Relaxed structures from a DFT study of AlF adsorbed on Rh(211)

They can include metastable forms and reference structures, such as a clean host or a free molecule. Learned potentials proposed many of the starting structures, and made any amorphous part.

A slab (AlFRh72), relaxed in rev-vdW-DF2 with the first 36 atoms held:
74
Lattice="10.4379 0 0 -2.0876 10.227 0 0 0 25" pbc="T T F"
Rh 9.394 0.852 6
Rh 7.307 2.557 6
Rh 5.219 4.261 6
Rh 3.131 5.966 6
Rh 1.044 7.67 6
Rh -1.044 9.375 6
Rh 3.479 0 6.778
Rh 1.392 1.704 6.778
Rh -0.696 3.409 6.778
Rh 7.654 5.114 6.778
Rh 5.567 6.818 6.778
Rh 3.479 8.523 6.778
Rh 5.915 0.852 7.556
Rh 3.827 2.557 7.556
Rh 1.74 4.261 7.556
Rh -0.348 5.966 7.556
Rh 8.002 7.67 7.556
Rh 5.915 9.375 7.556
Rh 0 0 8.334
Rh 8.35 1.704 8.334
Rh 6.263 3.409 8.334
Rh 4.175 5.114 8.334
Rh 2.088 6.818 8.334
Rh 0 8.523 8.334
Rh 2.436 0.852 9.112
Rh 0.348 2.557 9.112
Rh 8.698 4.261 9.112
Rh 6.611 5.966 9.112
Rh 4.523 7.67 9.112
Rh 2.436 9.375 9.112
Rh 6.959 0 9.89
Rh 4.871 1.704 9.89
Rh 2.783 3.409 9.89
Rh 0.696 5.114 9.89
Rh -1.392 6.818 9.89
Rh 6.959 8.523 9.89
Rh 5.216 4.246 10.647
Rh 3.117 5.959 10.647
Rh 9.388 0.844 10.653
Rh 7.294 2.544 10.661
Rh 1.034 7.655 10.661
Rh -1.051 9.367 10.653
Rh 1.373 1.681 11.397
Rh 9.72 3.387 11.397
Rh 7.629 5.091 11.402
Rh 5.549 6.796 11.412
Rh 3.462 8.493 11.403
Rh 1.375 10.2 11.397
Rh 5.916 0.846 12.177
Rh 3.824 2.547 12.178
Rh 1.732 4.256 12.178
Rh -0.353 5.965 12.177
Rh 7.998 7.675 12.175
Rh 5.921 9.371 12.175
Rh 8.351 1.7 13.04
Rh 4.151 5.083 12.972
Rh -0.004 8.522 13.04
Rh 6.271 3.398 13.051
Rh 2.076 6.823 13.051
Rh 8.346 10.221 13.052
Rh 2.427 0.844 13.698
Rh 0.342 2.546 13.698
Rh 8.697 4.251 13.699
Rh 6.625 5.948 13.749
Rh 2.426 9.371 13.699
Rh 4.503 7.679 13.751
Rh 4.838 1.669 14.419
Rh 2.762 3.382 14.42
Rh 0.668 5.074 14.419
Rh 9.021 6.775 14.416
Rh 6.932 8.489 14.425
Rh 4.835 10.193 14.416
Al 4.591 5.621 15.267
F 4.46 5.449 16.915
